Relaxed surfaces of HoNiCu4 (P-6m2)

Miller indices refer to the conventional cell with roughly a = 4.9 Å, c = 4.0 Å. A slab's termination, or an adsorbate's site, needn't be the most stable one. Unless it was free, the lattice is the bulk crystal's, which may come from another functional.

A (0001) slab (12 Cu, 3 Ho and 3 Ni atoms), relaxed in RPBE with the first 9 atoms held:
18
Lattice="5.0315 0 0 -2.5158 4.3574 0 0 0 25.6395" pbc="T T F"
Cu 2.516 1.452 6.343
Ni 0 2.905 6.437
Ho 0 0 6.648
Cu -1.254 2.181 8.467
Cu 1.254 2.181 8.467
Cu 0 4.353 8.467
Ho 0 0 10.54
Cu 2.516 1.452 10.54
Ni 0 2.905 10.54
Cu -1.25 2.183 12.601
Cu 1.25 2.183 12.601
Cu 0 4.349 12.601
Cu 2.516 1.452 14.648
Ho 0 0 14.719
Ni 0 2.905 14.673
Cu 2.516 0 16.67
Cu -1.258 2.179 16.67
Cu 1.258 2.179 16.67

A (0001) slab with Cl added as an adsorbate (1 Cl, 36 Cu, 9 Ho and 9 Ni atoms), relaxed in RPBE with the first 27 atoms held:
55
Lattice="0 8.7148 0 -7.5473 4.3574 0 0 0 25.6395" pbc="T T F"
Cu -3.774 2.179 6.471
Cu -1.258 2.179 6.471
Cu -5.032 4.357 6.471
Cu 0 4.357 6.471
Cu -6.289 6.536 6.471
Cu -3.774 6.536 6.471
Cu -1.258 6.536 6.471
Cu -2.516 8.715 6.471
Cu -6.289 10.894 6.471
Ho 0 0 8.422
Ho -2.516 4.357 8.422
Ho -5.032 8.715 8.422
Cu -2.516 1.452 8.493
Ni -5.032 2.905 8.468
Ni 0 2.905 8.468
Cu -5.032 5.81 8.493
Cu 0 5.81 8.493
Ni -2.516 7.262 8.468
Cu -3.781 2.183 10.54
Cu -1.251 2.183 10.54
Cu -5.032 4.349 10.54
Cu 0 4.349 10.54
Cu -6.296 6.54 10.54
Cu -3.767 6.54 10.54
Cu -1.265 6.54 10.54
Cu -2.516 8.707 10.54
Cu -6.282 10.898 10.54
Ho -2.523 4.364 12.548
Ho -5.024 8.721 12.548
Cu -2.493 1.454 12.603
Ni -5.029 2.918 12.601
Ni 0 2.904 12.611
Cu -5.054 5.811 12.603
Cu 0 5.78 12.607
Ni -2.518 7.276 12.601
Ho 0 8.699 12.59
Cu -3.77 2.197 14.631
Cu -3.777 6.554 14.631
Cu -1.241 2.17 14.698
Cu 0 4.341 14.691
Cu -5.055 4.36 14.674
Cu -6.306 6.528 14.698
Cu -1.259 6.549 14.657
Cu -2.492 8.718 14.674
Cu -6.288 10.907 14.657
Ho -2.476 4.354 16.418
Ho -5.071 8.711 16.418
Ho 0 0.032 16.634
Ni -4.995 2.888 16.677
Ni -2.552 7.246 16.677
Ni 0 3.019 16.796
Cu -4.874 5.779 16.77
Cu 0 5.834 16.773
Cu -2.673 10.136 16.77
Cl 0 1.733 18.679

A (0001) slab with Cl added as an adsorbate (1 Cl, 36 Cu, 9 Ho and 9 Ni atoms), relaxed in RPBE with the first 27 atoms held:
55
Lattice="0 8.7148 0 -7.5473 4.3574 0 0 0 25.6395" pbc="T T F"
Cu -3.774 2.179 6.471
Cu -1.258 2.179 6.471
Cu -5.032 4.357 6.471
Cu 0 4.357 6.471
Cu -6.289 6.536 6.471
Cu -3.774 6.536 6.471
Cu -1.258 6.536 6.471
Cu -2.516 8.715 6.471
Cu -6.289 10.894 6.471
Ho 0 0 8.422
Ho -2.516 4.357 8.422
Ho -5.032 8.715 8.422
Cu -2.516 1.452 8.493
Ni -5.032 2.905 8.468
Ni 0 2.905 8.468
Cu -5.032 5.81 8.493
Cu 0 5.81 8.493
Ni -2.516 7.262 8.468
Cu -3.781 2.183 10.54
Cu -1.251 2.183 10.54
Cu -5.032 4.349 10.54
Cu 0 4.349 10.54
Cu -6.296 6.54 10.54
Cu -3.767 6.54 10.54
Cu -1.265 6.54 10.54
Cu -2.516 8.707 10.54
Cu -6.282 10.898 10.54
Ho -2.509 4.361 12.545
Ho -5.025 8.719 12.545
Cu -2.503 1.458 12.6
Ni -5.045 2.936 12.601
Cu -5.042 5.804 12.617
Ni -7.527 7.235 12.601
Ni -2.53 7.254 12.608
Ho -0.009 8.71 12.592
Cu -7.536 10.175 12.6
Cu -3.768 2.199 14.628
Cu -7.527 8.71 14.628
Cu -1.232 2.166 14.671
Cu -5.042 4.358 14.716
Cu -6.294 6.526 14.716
Cu -3.777 6.534 14.687
Cu -1.252 6.55 14.661
Cu -2.501 8.713 14.661
Cu -6.288 10.922 14.671
Ho -2.483 4.36 16.403
Ho -5.013 8.742 16.403
Ho -7.517 4.375 16.632
Ni -0.091 3.054 16.699
Ni -2.512 7.264 16.689
Ni -4.948 11.466 16.699
Cu -2.534 1.472 16.768
Cu -7.539 10.142 16.768
Cu -4.899 5.886 16.871
Cl -6.167 5.154 18.748

A (0001) slab with Cl added as an adsorbate (1 Cl, 36 Cu, 9 Ho and 9 Ni atoms), relaxed in RPBE with the first 27 atoms held:
55
Lattice="0 8.7148 0 -7.5473 4.3574 0 0 0 25.6395" pbc="T T F"
Cu -3.774 2.179 6.471
Cu -1.258 2.179 6.471
Cu -5.032 4.357 6.471
Cu 0 4.357 6.471
Cu -6.289 6.536 6.471
Cu -3.774 6.536 6.471
Cu -1.258 6.536 6.471
Cu -2.516 8.715 6.471
Cu -6.289 10.894 6.471
Ho 0 0 8.422
Ho -2.516 4.357 8.422
Ho -5.032 8.715 8.422
Cu -2.516 1.452 8.493
Ni -5.032 2.905 8.468
Ni 0 2.905 8.468
Cu -5.032 5.81 8.493
Cu 0 5.81 8.493
Ni -2.516 7.262 8.468
Cu -3.781 2.183 10.54
Cu -1.251 2.183 10.54
Cu -5.032 4.349 10.54
Cu 0 4.349 10.54
Cu -6.296 6.54 10.54
Cu -3.767 6.54 10.54
Cu -1.265 6.54 10.54
Cu -2.516 8.707 10.54
Cu -6.282 10.898 10.54
Cu -2.497 1.463 12.602
Ni -5.032 2.905 12.602
Ni 0 2.905 12.607
Ho -2.529 4.365 12.574
Cu -5.05 5.821 12.602
Cu 0 5.788 12.602
Ni -2.516 7.262 12.602
Ho -5.018 8.723 12.574
Ho 0 8.699 12.574
Cu -3.772 2.19 14.656
Cu -1.25 2.184 14.683
Cu 0 4.348 14.683
Cu -5.042 4.353 14.656
Cu -6.298 6.541 14.683
Cu -3.775 6.547 14.656
Cu -1.267 6.53 14.656
Cu -2.506 8.71 14.656
Cu -6.28 10.887 14.656
Ho 0 0.067 16.519
Ho -2.458 4.324 16.519
Ho -5.09 8.681 16.519
Ni -5.032 2.905 16.684
Ni -2.516 7.262 16.684
Ni 0 2.905 16.758
Cu -4.895 5.731 16.767
Cu 0 5.967 16.767
Cu -2.652 10.089 16.767
Cl 0 2.905 18.909

A (0001) slab with OH added as an adsorbate (36 Cu, 1 H, 9 Ho, 9 Ni and 1 O atoms), relaxed in RPBE with the first 27 atoms held:
56
Lattice="0 8.7148 0 -7.5473 4.3574 0 0 0 25.6395" pbc="T T F"
Cu -3.774 2.179 6.471
Cu -1.258 2.179 6.471
Cu -5.032 4.357 6.471
Cu 0 4.357 6.471
Cu -6.289 6.536 6.471
Cu -3.774 6.536 6.471
Cu -1.258 6.536 6.471
Cu -2.516 8.715 6.471
Cu -6.289 10.894 6.471
Ho 0 0 8.422
Ho -2.516 4.357 8.422
Ho -5.032 8.715 8.422
Cu -2.516 1.452 8.493
Ni -5.032 2.905 8.468
Ni 0 2.905 8.468
Cu -5.032 5.81 8.493
Cu 0 5.81 8.493
Ni -2.516 7.262 8.468
Cu -3.781 2.183 10.54
Cu -1.251 2.183 10.54
Cu -5.032 4.349 10.54
Cu 0 4.349 10.54
Cu -6.296 6.54 10.54
Cu -3.767 6.54 10.54
Cu -1.265 6.54 10.54
Cu -2.516 8.707 10.54
Cu -6.282 10.898 10.54
Ho -2.523 4.364 12.545
Ho -5.026 8.721 12.545
Cu -2.494 1.453 12.602
Ni -5.034 2.918 12.601
Ni 0 2.901 12.614
Cu -5.055 5.811 12.601
Cu 0 5.786 12.61
Ni -2.513 7.276 12.601
Ho -0.001 8.701 12.592
Cu -3.772 2.195 14.626
Cu -3.778 6.554 14.625
Cu -1.243 2.165 14.695
Cu 0 4.34 14.691
Cu -5.054 4.359 14.677
Cu -6.306 6.522 14.697
Cu -1.259 6.551 14.661
Cu -2.495 8.717 14.679
Cu -6.29 10.908 14.662
Ho -2.472 4.353 16.394
Ho -5.078 8.709 16.398
Ho -0.002 0.034 16.665
Ni -4.981 2.882 16.682
Ni -2.568 7.236 16.681
Ni -0.004 3.015 16.8
Cu -4.853 5.779 16.775
Cu -0.002 5.807 16.784
Cu -2.698 10.137 16.778
O -0.026 1.579 18.186
H -0.07 1.844 19.116

A (0001) slab with OH added as an adsorbate (36 Cu, 1 H, 9 Ho, 9 Ni and 1 O atoms), relaxed in RPBE with the first 27 atoms held:
56
Lattice="0 8.7148 0 -7.5473 4.3574 0 0 0 25.6395" pbc="T T F"
Cu -3.774 2.179 6.471
Cu -1.258 2.179 6.471
Cu -5.032 4.357 6.471
Cu 0 4.357 6.471
Cu -6.289 6.536 6.471
Cu -3.774 6.536 6.471
Cu -1.258 6.536 6.471
Cu -2.516 8.715 6.471
Cu -6.289 10.894 6.471
Ho 0 0 8.422
Ho -2.516 4.357 8.422
Ho -5.032 8.715 8.422
Cu -2.516 1.452 8.493
Ni -5.032 2.905 8.468
Ni 0 2.905 8.468
Cu -5.032 5.81 8.493
Cu 0 5.81 8.493
Ni -2.516 7.262 8.468
Cu -3.781 2.183 10.54
Cu -1.251 2.183 10.54
Cu -5.032 4.349 10.54
Cu 0 4.349 10.54
Cu -6.296 6.54 10.54
Cu -3.767 6.54 10.54
Cu -1.265 6.54 10.54
Cu -2.516 8.707 10.54
Cu -6.282 10.898 10.54
Ho -2.508 4.36 12.541
Ho -5.026 8.72 12.541
Cu -2.503 1.456 12.599
Ni -5.042 2.932 12.6
Cu -5.035 5.808 12.617
Ni -7.529 7.24 12.6
Ni -2.536 7.251 12.612
Ho -0.005 8.712 12.593
Cu -7.538 10.177 12.599
Cu -3.765 2.197 14.622
Cu -7.527 8.713 14.622
Cu -1.232 2.165 14.67
Cu -5.044 4.356 14.713
Cu -6.297 6.526 14.713
Cu -3.783 6.531 14.695
Cu -1.255 6.55 14.665
Cu -2.502 8.711 14.665
Cu -6.288 10.923 14.67
Ho -2.49 4.368 16.389
Ho -5.009 8.732 16.389
Ni -0.103 3.07 16.694
Ho -7.496 4.387 16.667
Ni -2.535 7.251 16.7
Ni -4.94 11.448 16.694
Cu -2.533 1.479 16.771
Cu -7.533 10.139 16.771
Cu -4.903 5.884 16.9
O -6.271 5.094 18.271
H -6.067 5.212 19.209

A (0001) slab with OH added as an adsorbate (36 Cu, 1 H, 9 Ho, 9 Ni and 1 O atoms), relaxed in RPBE with the first 27 atoms held:
56
Lattice="0 8.7148 0 -7.5473 4.3574 0 0 0 25.6395" pbc="T T F"
Cu -3.774 2.179 6.471
Cu -1.258 2.179 6.471
Cu -5.032 4.357 6.471
Cu 0 4.357 6.471
Cu -6.289 6.536 6.471
Cu -3.774 6.536 6.471
Cu -1.258 6.536 6.471
Cu -2.516 8.715 6.471
Cu -6.289 10.894 6.471
Ho 0 0 8.422
Ho -2.516 4.357 8.422
Ho -5.032 8.715 8.422
Cu -2.516 1.452 8.493
Ni -5.032 2.905 8.468
Ni 0 2.905 8.468
Cu -5.032 5.81 8.493
Cu 0 5.81 8.493
Ni -2.516 7.262 8.468
Cu -3.781 2.183 10.54
Cu -1.251 2.183 10.54
Cu -5.032 4.349 10.54
Cu 0 4.349 10.54
Cu -6.296 6.54 10.54
Cu -3.767 6.54 10.54
Cu -1.265 6.54 10.54
Cu -2.516 8.707 10.54
Cu -6.282 10.898 10.54
Ho 0 0 12.605
Cu -2.5 1.444 12.606
Ni -5.051 2.916 12.604
Ni 0 2.882 12.604
Ho -2.515 4.358 12.552
Cu -5.047 5.801 12.605
Cu 0 5.828 12.605
Ni -2.495 7.274 12.604
Ho -5.031 8.715 12.552
Cu -3.778 2.182 14.621
Cu 0.001 4.352 14.621
Cu -3.768 6.539 14.62
Cu -1.245 2.171 14.692
Cu -5.044 4.351 14.691
Cu -6.301 6.528 14.692
Cu -1.256 6.551 14.692
Cu -2.502 8.709 14.692
Cu -6.29 10.908 14.692
Ho -2.515 4.358 16.425
Ho -5.031 8.715 16.425
Ni -4.929 2.847 16.687
Ni -2.616 7.204 16.688
Ni -7.546 7.381 16.688
Cu -2.587 1.494 16.765
Cu -4.959 5.851 16.764
Cu -7.546 10.086 16.765
Ho 0 0.002 16.962
O -7.537 4.367 18.966
H -7.519 4.375 19.929
